Relaxed structures from a DFT study of the reaction SiH2Cl2(g) → SiHCl2* + H* (dissociative adsorption) at facing atoms of two dimer rows (bare Si and bare Si) on clean Si(001)-2×1

They can include metastable forms and reference structures, such as a clean host or a free molecule. Learned potentials proposed many of the starting structures, and made any amorphous part.

A slab (Cl2H34Si113), relaxed in r2SCAN+rVV10 with the first 64 atoms held:
149
Lattice="15.3748 0 0 0 15.3748 0 0 0 25" pbc="T T F"
H 1.922 0.789 6
H 5.766 0.789 6
H 9.609 0.789 6
H 13.453 0.789 6
H 1.922 3.055 6
H 5.766 3.055 6
H 9.609 3.055 6
H 13.453 3.055 6
H 1.922 4.633 6
H 5.766 4.633 6
H 9.609 4.633 6
H 13.453 4.633 6
H 1.922 6.899 6
H 5.766 6.899 6
H 9.609 6.899 6
H 13.453 6.899 6
H 1.922 8.476 6
H 5.766 8.476 6
H 9.609 8.476 6
H 13.453 8.476 6
H 1.922 10.742 6
H 5.766 10.742 6
H 9.609 10.742 6
H 13.453 10.742 6
H 1.922 12.32 6
H 5.766 12.32 6
H 9.609 12.32 6
H 13.453 12.32 6
H 1.922 14.586 6
H 5.766 14.586 6
H 9.609 14.586 6
H 13.453 14.586 6
Si 1.922 1.922 6.968
Si 5.766 1.922 6.968
Si 9.609 1.922 6.968
Si 13.453 1.922 6.968
Si 1.922 5.766 6.968
Si 5.766 5.766 6.968
Si 9.609 5.766 6.968
Si 13.453 5.766 6.968
Si 1.922 9.609 6.968
Si 5.766 9.609 6.968
Si 9.609 9.609 6.968
Si 13.453 9.609 6.968
Si 1.922 13.453 6.968
Si 5.766 13.453 6.968
Si 9.609 13.453 6.968
Si 13.453 13.453 6.968
Si 0 1.922 8.327
Si 3.844 1.922 8.327
Si 7.687 1.922 8.327
Si 11.531 1.922 8.327
Si 0 5.766 8.327
Si 3.844 5.766 8.327
Si 7.687 5.766 8.327
Si 11.531 5.766 8.327
Si 0 9.609 8.327
Si 3.844 9.609 8.327
Si 7.687 9.609 8.327
Si 11.531 9.609 8.327
Si 0 13.453 8.327
Si 3.844 13.453 8.327
Si 7.687 13.453 8.327
Si 11.531 13.453 8.327
Si 3.859 0 9.684
Si 7.622 0 9.682
Si 11.547 0 9.685
Si 15.311 0 9.682
Si 3.906 3.844 9.683
Si 7.671 3.844 9.685
Si 11.597 3.843 9.682
Si 15.36 3.843 9.685
Si 3.86 7.687 9.684
Si 7.624 7.687 9.682
Si 11.546 7.687 9.685
Si 15.31 7.687 9.68
Si 3.906 11.53 9.683
Si 7.671 11.531 9.685
Si 11.597 11.531 9.682
Si 15.359 11.532 9.685
Si 1.891 0 10.94
Si 9.577 0 10.939
Si 1.952 3.844 10.944
Si 9.642 3.844 10.939
Si 1.89 7.688 10.937
Si 9.577 7.687 10.943
Si 1.952 11.531 10.944
Si 9.642 11.532 10.939
Si 5.735 0 11.142
Si 13.423 0 11.142
Si 5.794 3.845 11.142
Si 13.484 3.842 11.142
Si 5.738 7.687 11.141
Si 13.424 7.687 11.14
Si 5.794 11.53 11.142
Si 13.483 11.532 11.142
Si 1.922 1.92 12.269
Si 9.608 1.921 12.266
Si 1.921 5.768 12.266
Si 9.612 5.763 12.269
Si 1.921 9.608 12.265
Si 9.612 9.611 12.268
Si 1.922 13.455 12.269
Si 9.608 13.454 12.268
Si 5.765 1.923 12.549
Si 13.461 5.765 12.548
Si 13.46 9.609 12.548
Si 5.765 13.451 12.549
Si 13.452 1.92 12.552
Si 5.766 5.767 12.551
Si 5.766 9.608 12.551
Si 13.452 13.454 12.551
Si 0.107 1.813 13.804
Si 7.793 1.814 13.801
Si 3.739 2.03 13.804
Si 11.422 2.027 13.804
Si 3.73 5.666 13.788
Si 11.433 5.652 13.8
Si 0.111 5.884 13.806
Si 7.794 5.87 13.805
Si 0.111 9.487 13.805
Si 7.795 9.503 13.804
Si 3.729 9.71 13.788
Si 11.432 9.722 13.798
Si 3.738 13.346 13.804
Si 11.423 13.348 13.805
Si 0.106 13.559 13.803
Si 7.791 13.559 13.802
Si 2.861 0 14.541
Si 10.529 0 14.537
Si 0.987 3.849 14.523
Si 8.677 3.842 14.538
Si 10.559 7.687 14.522
Si 0.986 11.523 14.522
Si 8.677 11.531 14.538
Si 2.887 7.688 14.62
Si 3.206 3.852 15.246
Si 8.342 7.687 15.247
Si 3.204 11.524 15.245
Si 0.636 -0.002 15.259
Si 8.303 0 15.265
Si 10.903 3.843 15.263
Si 0.607 7.686 15.301
Si 10.902 11.531 15.263
H 3.722 7.691 16.35
Cl 5.694 9.38 17.54
Cl 5.678 6.019 17.585
Si 4.56 7.706 17.619
H 3.673 7.726 18.791

A slab (Cl2H34Si113), relaxed in r2SCAN+rVV10 with the first 64 atoms held:
149
Lattice="15.3748 0 0 0 15.3748 0 0 0 25" pbc="T T F"
H 1.922 0.789 6
H 5.766 0.789 6
H 9.609 0.789 6
H 13.453 0.789 6
H 1.922 3.055 6
H 5.766 3.055 6
H 9.609 3.055 6
H 13.453 3.055 6
H 1.922 4.633 6
H 5.766 4.633 6
H 9.609 4.633 6
H 13.453 4.633 6
H 1.922 6.899 6
H 5.766 6.899 6
H 9.609 6.899 6
H 13.453 6.899 6
H 1.922 8.476 6
H 5.766 8.476 6
H 9.609 8.476 6
H 13.453 8.476 6
H 1.922 10.742 6
H 5.766 10.742 6
H 9.609 10.742 6
H 13.453 10.742 6
H 1.922 12.32 6
H 5.766 12.32 6
H 9.609 12.32 6
H 13.453 12.32 6
H 1.922 14.586 6
H 5.766 14.586 6
H 9.609 14.586 6
H 13.453 14.586 6
Si 1.922 1.922 6.968
Si 5.766 1.922 6.968
Si 9.609 1.922 6.968
Si 13.453 1.922 6.968
Si 1.922 5.766 6.968
Si 5.766 5.766 6.968
Si 9.609 5.766 6.968
Si 13.453 5.766 6.968
Si 1.922 9.609 6.968
Si 5.766 9.609 6.968
Si 9.609 9.609 6.968
Si 13.453 9.609 6.968
Si 1.922 13.453 6.968
Si 5.766 13.453 6.968
Si 9.609 13.453 6.968
Si 13.453 13.453 6.968
Si 0 1.922 8.327
Si 3.844 1.922 8.327
Si 7.687 1.922 8.327
Si 11.531 1.922 8.327
Si 0 5.766 8.327
Si 3.844 5.766 8.327
Si 7.687 5.766 8.327
Si 11.531 5.766 8.327
Si 0 9.609 8.327
Si 3.844 9.609 8.327
Si 7.687 9.609 8.327
Si 11.531 9.609 8.327
Si 0 13.453 8.327
Si 3.844 13.453 8.327
Si 7.687 13.453 8.327
Si 11.531 13.453 8.327
Si 3.859 0 9.684
Si 7.622 0 9.681
Si 11.548 0 9.686
Si 15.312 0.001 9.684
Si 3.905 3.844 9.682
Si 7.67 3.844 9.684
Si 11.596 3.842 9.681
Si 15.357 3.841 9.683
Si 3.86 7.688 9.684
Si 7.624 7.688 9.681
Si 11.548 7.688 9.685
Si 15.309 7.689 9.68
Si 3.906 11.53 9.685
Si 7.671 11.53 9.687
Si 11.596 11.531 9.683
Si 15.362 11.531 9.687
Si 1.892 0.002 10.944
Si 9.577 -0.001 10.939
Si 1.949 3.841 10.939
Si 9.641 3.842 10.937
Si 1.889 7.69 10.935
Si 9.578 7.688 10.939
Si 1.954 11.527 10.949
Si 9.642 11.53 10.941
Si 5.735 0.001 11.141
Si 13.425 0.001 11.145
Si 5.793 3.846 11.14
Si 13.483 3.84 11.139
Si 5.738 7.69 11.139
Si 13.424 7.688 11.14
Si 5.793 11.527 11.145
Si 13.484 11.534 11.141
Si 1.925 1.923 12.274
Si 9.609 1.921 12.266
Si 1.913 5.765 12.252
Si 9.613 5.764 12.262
Si 1.927 9.603 12.274
Si 9.611 9.608 12.271
Si 1.922 13.454 12.269
Si 9.608 13.453 12.267
Si 5.764 1.925 12.548
Si 5.764 5.771 12.546
Si 13.461 5.762 12.542
Si 13.462 9.612 12.546
Si 5.765 13.452 12.547
Si 13.456 1.922 12.556
Si 5.764 9.605 12.559
Si 13.454 13.455 12.554
Si 0.111 1.82 13.811
Si 7.791 1.811 13.799
Si 3.744 2.042 13.811
Si 11.423 2.027 13.804
Si 3.715 5.675 13.766
Si 11.433 5.651 13.791
Si 0.109 5.884 13.798
Si 7.798 5.868 13.794
Si 0.11 9.489 13.805
Si 7.795 9.497 13.809
Si 3.73 9.707 13.808
Si 11.435 9.726 13.797
Si 3.739 13.351 13.801
Si 11.422 13.35 13.805
Si 0.109 13.56 13.805
Si 7.791 13.557 13.8
Si 2.866 0.009 14.541
Si 10.527 0.001 14.537
Si 8.677 3.838 14.532
Si 0.993 3.857 14.532
Si 10.572 7.688 14.518
Si 0.99 11.523 14.525
Si 8.674 11.528 14.539
Si 2.874 7.685 14.646
Si 3.221 3.873 15.249
Si 8.357 7.678 15.244
Si 3.206 11.533 15.248
Si 0.643 0 15.258
Si 10.901 3.845 15.259
Si 0.584 7.684 15.303
Si 10.899 11.534 15.261
Si 8.301 15.372 15.263
H 5.704 6.57 16.223
H 3.47 7.576 16.421
Si 4.828 7.36 17.099
Cl 5.567 9.218 17.41
Cl 4.439 6.399 18.834

A slab (Cl2H36Si113), relaxed in r2SCAN+rVV10 with the first 64 atoms held:
151
Lattice="15.3748 0 0 0 15.3748 0 0 0 25" pbc="T T F"
H 1.922 0.789 6
H 5.766 0.789 6
H 9.609 0.789 6
H 13.453 0.789 6
H 1.922 3.055 6
H 5.766 3.055 6
H 9.609 3.055 6
H 13.453 3.055 6
H 1.922 4.633 6
H 5.766 4.633 6
H 9.609 4.633 6
H 13.453 4.633 6
H 1.922 6.899 6
H 5.766 6.899 6
H 9.609 6.899 6
H 13.453 6.899 6
H 1.922 8.476 6
H 5.766 8.476 6
H 9.609 8.476 6
H 13.453 8.476 6
H 1.922 10.742 6
H 5.766 10.742 6
H 9.609 10.742 6
H 13.453 10.742 6
H 1.922 12.32 6
H 5.766 12.32 6
H 9.609 12.32 6
H 13.453 12.32 6
H 1.922 14.586 6
H 5.766 14.586 6
H 9.609 14.586 6
H 13.453 14.586 6
Si 1.922 1.922 6.968
Si 5.766 1.922 6.968
Si 9.609 1.922 6.968
Si 13.453 1.922 6.968
Si 1.922 5.766 6.968
Si 5.766 5.766 6.968
Si 9.609 5.766 6.968
Si 13.453 5.766 6.968
Si 1.922 9.609 6.968
Si 5.766 9.609 6.968
Si 9.609 9.609 6.968
Si 13.453 9.609 6.968
Si 1.922 13.453 6.968
Si 5.766 13.453 6.968
Si 9.609 13.453 6.968
Si 13.453 13.453 6.968
Si 0 1.922 8.327
Si 3.844 1.922 8.327
Si 7.687 1.922 8.327
Si 11.531 1.922 8.327
Si 0 5.766 8.327
Si 3.844 5.766 8.327
Si 7.687 5.766 8.327
Si 11.531 5.766 8.327
Si 0 9.609 8.327
Si 3.844 9.609 8.327
Si 7.687 9.609 8.327
Si 11.531 9.609 8.327
Si 0 13.453 8.327
Si 3.844 13.453 8.327
Si 7.687 13.453 8.327
Si 11.531 13.453 8.327
Si 3.861 0 9.691
Si 7.624 0 9.684
Si 11.545 0 9.689
Si 15.312 0 9.681
Si 3.897 3.842 9.685
Si 7.668 3.842 9.686
Si 11.586 3.842 9.683
Si 15.357 3.842 9.686
Si 3.871 7.687 9.678
Si 7.632 7.687 9.678
Si 11.558 7.687 9.678
Si 15.318 7.687 9.678
Si 3.896 11.533 9.685
Si 7.667 11.533 9.686
Si 11.586 11.533 9.683
Si 15.357 11.532 9.686
Si 1.888 0 10.944
Si 9.575 0 10.948
Si 9.633 3.843 10.95
Si 1.903 7.687 10.926
Si 9.591 7.687 10.928
Si 9.632 11.531 10.949
Si 1.944 3.847 10.956
Si 1.944 11.528 10.956
Si 13.427 0 11.143
Si 5.787 3.835 11.138
Si 13.476 3.839 11.133
Si 5.749 7.687 11.136
Si 13.436 7.687 11.135
Si 5.786 11.54 11.138
Si 13.476 11.536 11.133
Si 5.742 0 11.151
Si 1.922 1.919 12.278
Si 9.614 1.921 12.28
Si 1.955 5.779 12.259
Si 9.648 5.772 12.252
Si 1.955 9.596 12.259
Si 9.648 9.602 12.252
Si 1.922 13.456 12.279
Si 9.614 13.453 12.28
Si 5.744 5.757 12.535
Si 13.436 5.759 12.534
Si 5.744 9.617 12.535
Si 13.435 9.616 12.534
Si 5.773 1.92 12.564
Si 13.46 1.922 12.55
Si 5.773 13.454 12.563
Si 13.46 13.452 12.55
Si 0.106 5.803 13.75
Si 7.796 5.787 13.737
Si 0.106 9.571 13.75
Si 7.795 9.587 13.737
Si 0.106 1.804 13.818
Si 7.804 1.807 13.826
Si 3.741 2.019 13.813
Si 11.437 2.026 13.807
Si 3.723 5.712 13.8
Si 11.413 5.704 13.795
Si 3.722 9.664 13.799
Si 11.412 9.671 13.795
Si 11.437 13.348 13.808
Si 3.741 13.356 13.814
Si 0.106 13.57 13.818
Si 7.803 13.566 13.826
Si 10.562 0 14.549
Si 1.033 3.813 14.537
Si 1.033 11.561 14.536
Si 2.839 0 14.553
Si 8.737 3.813 14.556
Si 8.736 11.56 14.556
Si 8.485 7.687 14.949
Si 0.784 7.687 15
Si 3.185 7.688 14.976
Si 10.888 7.687 14.965
Si 3.244 3.862 15.232
Si 10.955 3.86 15.245
Si 3.244 11.514 15.232
Si 10.955 11.514 15.246
Si 0.613 0 15.287
Si 8.339 -0.001 15.277
H 0.214 7.686 16.377
H 3.675 7.688 16.386
H 11.36 7.688 16.382
Si 7.63 7.686 17.108
H 6.154 7.686 17.206
Cl 8.307 6.004 18.075
Cl 8.305 9.37 18.074

A slab (Cl2H34Si113), relaxed in r2SCAN+rVV10 with the first 64 atoms held:
149
Lattice="15.3748 0 0 0 15.3748 0 0 0 25" pbc="T T F"
H 1.922 0.789 6
H 5.766 0.789 6
H 9.609 0.789 6
H 13.453 0.789 6
H 1.922 3.055 6
H 5.766 3.055 6
H 9.609 3.055 6
H 13.453 3.055 6
H 1.922 4.633 6
H 5.766 4.633 6
H 9.609 4.633 6
H 13.453 4.633 6
H 1.922 6.899 6
H 5.766 6.899 6
H 9.609 6.899 6
H 13.453 6.899 6
H 1.922 8.476 6
H 5.766 8.476 6
H 9.609 8.476 6
H 13.453 8.476 6
H 1.922 10.742 6
H 5.766 10.742 6
H 9.609 10.742 6
H 13.453 10.742 6
H 1.922 12.32 6
H 5.766 12.32 6
H 9.609 12.32 6
H 13.453 12.32 6
H 1.922 14.586 6
H 5.766 14.586 6
H 9.609 14.586 6
H 13.453 14.586 6
Si 1.922 1.922 6.968
Si 5.766 1.922 6.968
Si 9.609 1.922 6.968
Si 13.453 1.922 6.968
Si 1.922 5.766 6.968
Si 5.766 5.766 6.968
Si 9.609 5.766 6.968
Si 13.453 5.766 6.968
Si 1.922 9.609 6.968
Si 5.766 9.609 6.968
Si 9.609 9.609 6.968
Si 13.453 9.609 6.968
Si 1.922 13.453 6.968
Si 5.766 13.453 6.968
Si 9.609 13.453 6.968
Si 13.453 13.453 6.968
Si 0 1.922 8.327
Si 3.844 1.922 8.327
Si 7.687 1.922 8.327
Si 11.531 1.922 8.327
Si 0 5.766 8.327
Si 3.844 5.766 8.327
Si 7.687 5.766 8.327
Si 11.531 5.766 8.327
Si 0 9.609 8.327
Si 3.844 9.609 8.327
Si 7.687 9.609 8.327
Si 11.531 9.609 8.327
Si 0 13.453 8.327
Si 3.844 13.453 8.327
Si 7.687 13.453 8.327
Si 11.531 13.453 8.327
Si 3.862 0 9.688
Si 7.624 0 9.682
Si 11.545 0 9.689
Si 15.312 0 9.681
Si 3.897 3.842 9.683
Si 7.668 3.842 9.684
Si 11.583 3.842 9.684
Si 15.359 3.842 9.686
Si 3.868 7.687 9.681
Si 7.636 7.687 9.683
Si 11.557 7.687 9.679
Si 15.319 7.687 9.679
Si 3.896 11.533 9.683
Si 7.668 11.533 9.684
Si 11.583 11.533 9.684
Si 15.359 11.532 9.686
Si 1.891 0 10.94
Si 9.574 0 10.947
Si 1.9 7.688 10.937
Si 9.595 7.687 10.939
Si 1.946 3.848 10.955
Si 9.63 3.842 10.954
Si 1.946 11.527 10.955
Si 9.63 11.533 10.954
Si 5.742 0 11.147
Si 13.428 0 11.141
Si 5.787 3.834 11.132
Si 13.476 3.835 11.131
Si 5.749 7.687 11.136
Si 13.435 7.687 11.134
Si 5.787 11.541 11.132
Si 13.476 11.539 11.131
Si 1.926 1.918 12.273
Si 9.609 1.919 12.279
Si 1.959 5.777 12.27
Si 9.646 5.772 12.264
Si 1.96 9.598 12.27
Si 9.645 9.603 12.263
Si 1.926 13.458 12.273
Si 9.609 13.456 12.28
Si 5.745 5.753 12.529
Si 13.435 5.756 12.529
Si 5.745 9.622 12.53
Si 13.435 9.618 12.529
Si 5.773 1.921 12.558
Si 13.459 1.92 12.551
Si 5.773 13.454 12.557
Si 13.459 13.455 12.551
Si 7.788 5.782 13.74
Si 7.788 9.592 13.74
Si 0.111 1.803 13.812
Si 7.798 1.805 13.824
Si 3.743 2.021 13.808
Si 11.433 2.021 13.804
Si 3.733 5.704 13.802
Si 11.423 5.688 13.797
Si 0.094 5.795 13.757
Si 0.094 9.577 13.757
Si 3.732 9.671 13.803
Si 11.423 9.686 13.797
Si 3.743 13.354 13.808
Si 11.433 13.354 13.805
Si 0.111 13.57 13.811
Si 7.797 13.569 13.825
Si 2.85 0.001 14.547
Si 10.548 0 14.544
Si 1.037 3.811 14.537
Si 1.036 11.56 14.537
Si 8.728 3.809 14.552
Si 8.727 11.566 14.552
Si 0.814 7.686 14.938
Si 8.483 7.687 14.942
Si 10.866 7.687 14.891
Si 3.212 7.687 14.974
Si 10.946 3.849 15.244
Si 3.251 3.857 15.236
Si 3.251 11.518 15.236
Si 10.946 11.526 15.243
Si 0.625 -0.001 15.277
Si 8.326 0 15.282
H 3.686 7.687 16.387
Si 7.667 7.685 17.117
H 6.192 7.687 17.239
Cl 8.355 5.997 18.065
Cl 8.361 9.366 18.073
